Relaxed structures from a DFT study of MoCl adsorbed on Mo(111)

They can include metastable forms and reference structures, such as a clean host or a free molecule. Learned potentials proposed many of the starting structures, and made any amorphous part.

A slab (ClMo85), relaxed in rev-vdW-DF2 with the first 42 atoms held:
86
Lattice="11.7814 0 0 -5.8907 10.203 0 0 0 25" pbc="T T F"
Mo 9.257 0.486 6
Mo 1.683 1.943 6
Mo 5.891 3.401 6
Mo -1.683 4.859 6
Mo 2.525 6.316 6
Mo 6.732 7.774 6
Mo -0.841 9.231 6
Mo 6.732 0.972 6.909
Mo -0.841 2.429 6.909
Mo 3.366 3.887 6.909
Mo 7.574 5.344 6.909
Mo 0 6.802 6.909
Mo 4.208 8.26 6.909
Mo -3.366 9.717 6.909
Mo 0 0 7.818
Mo 4.208 1.458 7.818
Mo 8.415 2.915 7.818
Mo 0.842 4.373 7.818
Mo 5.049 5.83 7.818
Mo -2.525 7.288 7.818
Mo 1.683 8.745 7.818
Mo 9.257 0.486 8.727
Mo 1.683 1.943 8.727
Mo 5.891 3.401 8.727
Mo -1.683 4.859 8.727
Mo 2.525 6.316 8.727
Mo 6.732 7.774 8.727
Mo -0.841 9.231 8.727
Mo 6.732 0.972 9.636
Mo -0.841 2.429 9.636
Mo 3.366 3.887 9.636
Mo 7.574 5.344 9.636
Mo 0 6.802 9.636
Mo 4.208 8.26 9.636
Mo -3.366 9.717 9.636
Mo 0 0 10.545
Mo 4.208 1.458 10.545
Mo 8.415 2.915 10.545
Mo 0.842 4.373 10.545
Mo 5.049 5.83 10.545
Mo -2.525 7.288 10.545
Mo 1.683 8.745 10.545
Mo 6.735 7.78 11.438
Mo 9.263 0.487 11.469
Mo 1.685 1.942 11.468
Mo 5.893 3.397 11.463
Mo -1.685 4.862 11.472
Mo 2.516 6.318 11.466
Mo -0.843 9.229 11.465
Mo 6.732 0.969 12.399
Mo -0.84 2.428 12.407
Mo 3.36 3.882 12.393
Mo 7.574 5.332 12.396
Mo 0.001 6.798 12.406
Mo 4.196 8.25 12.393
Mo -3.361 9.72 12.389
Mo 4.206 1.454 13.291
Mo 8.405 2.919 13.29
Mo 0.841 4.369 13.292
Mo 5.037 5.823 13.257
Mo -2.541 7.295 13.309
Mo 1.688 8.752 13.293
Mo 5.897 10.188 13.307
Mo 6.713 7.751 14.178
Mo 9.265 0.503 14.281
Mo 1.671 1.954 14.289
Mo 5.866 3.419 14.273
Mo -1.676 4.853 14.286
Mo 2.522 6.306 14.282
Mo -0.825 9.219 14.279
Mo 6.727 0.979 15.017
Mo -0.851 2.437 15.032
Mo 3.368 3.888 15.032
Mo 7.561 5.323 15.048
Mo 0.013 6.798 15.029
Mo 4.182 8.252 15.045
Mo -3.336 9.744 15.052
Mo 0.837 4.375 15.746
Mo 4.216 1.454 15.763
Mo 8.401 2.915 15.754
Mo -2.575 7.321 15.807
Mo 1.687 8.766 15.756
Mo -5.853 10.154 15.808
Mo 5.013 5.797 15.867
Mo 6.733 7.786 16.634
Cl 5.489 6.403 18.241

A slab (ClMo85), relaxed in rev-vdW-DF2 with the first 42 atoms held:
86
Lattice="11.7814 0 0 -5.8907 10.203 0 0 0 25" pbc="T T F"
Mo 9.257 0.486 6
Mo 1.683 1.943 6
Mo 5.891 3.401 6
Mo -1.683 4.859 6
Mo 2.525 6.316 6
Mo 6.732 7.774 6
Mo -0.841 9.231 6
Mo 6.732 0.972 6.909
Mo -0.841 2.429 6.909
Mo 3.366 3.887 6.909
Mo 7.574 5.344 6.909
Mo 0 6.802 6.909
Mo 4.208 8.26 6.909
Mo -3.366 9.717 6.909
Mo 0 0 7.818
Mo 4.208 1.458 7.818
Mo 8.415 2.915 7.818
Mo 0.842 4.373 7.818
Mo 5.049 5.83 7.818
Mo -2.525 7.288 7.818
Mo 1.683 8.745 7.818
Mo 9.257 0.486 8.727
Mo 1.683 1.943 8.727
Mo 5.891 3.401 8.727
Mo -1.683 4.859 8.727
Mo 2.525 6.316 8.727
Mo 6.732 7.774 8.727
Mo -0.841 9.231 8.727
Mo 6.732 0.972 9.636
Mo -0.841 2.429 9.636
Mo 3.366 3.887 9.636
Mo 7.574 5.344 9.636
Mo 0 6.802 9.636
Mo 4.208 8.26 9.636
Mo -3.366 9.717 9.636
Mo 0 0 10.545
Mo 4.208 1.458 10.545
Mo 8.415 2.915 10.545
Mo 0.842 4.373 10.545
Mo 5.049 5.83 10.545
Mo -2.525 7.288 10.545
Mo 1.683 8.745 10.545
Mo 2.528 6.323 11.438
Mo 9.258 0.485 11.469
Mo 1.685 1.94 11.463
Mo 5.889 3.404 11.472
Mo -1.691 4.86 11.467
Mo 6.731 7.771 11.466
Mo -0.836 9.233 11.469
Mo 6.733 0.971 12.407
Mo -0.848 2.425 12.393
Mo 3.366 3.875 12.397
Mo 7.575 5.341 12.406
Mo -0.011 6.793 12.393
Mo 4.213 8.263 12.389
Mo -3.367 9.716 12.399
Mo 4.196 1.462 13.291
Mo 8.414 2.912 13.293
Mo 0.83 4.364 13.258
Mo 5.033 5.837 13.308
Mo -2.52 7.295 13.294
Mo 1.69 8.732 13.308
Mo 5.889 10.199 13.292
Mo 2.505 6.295 14.179
Mo 9.244 0.497 14.29
Mo 1.658 1.962 14.272
Mo 5.897 3.395 14.287
Mo -1.687 4.849 14.283
Mo 6.748 7.762 14.28
Mo -0.834 9.25 14.28
Mo 6.722 0.98 15.032
Mo -0.839 2.432 15.032
Mo 3.354 3.867 15.049
Mo 7.586 5.341 15.029
Mo -0.025 6.794 15.044
Mo -3.371 9.726 15.016
Mo 4.237 8.286 15.052
Mo 8.41 2.917 15.746
Mo 4.191 1.458 15.754
Mo 4.998 5.864 15.806
Mo -2.521 7.31 15.756
Mo 1.72 8.695 15.809
Mo -5.882 10.201 15.763
Mo 0.804 4.341 15.868
Mo 2.521 6.329 16.637
Cl 1.283 4.94 18.242
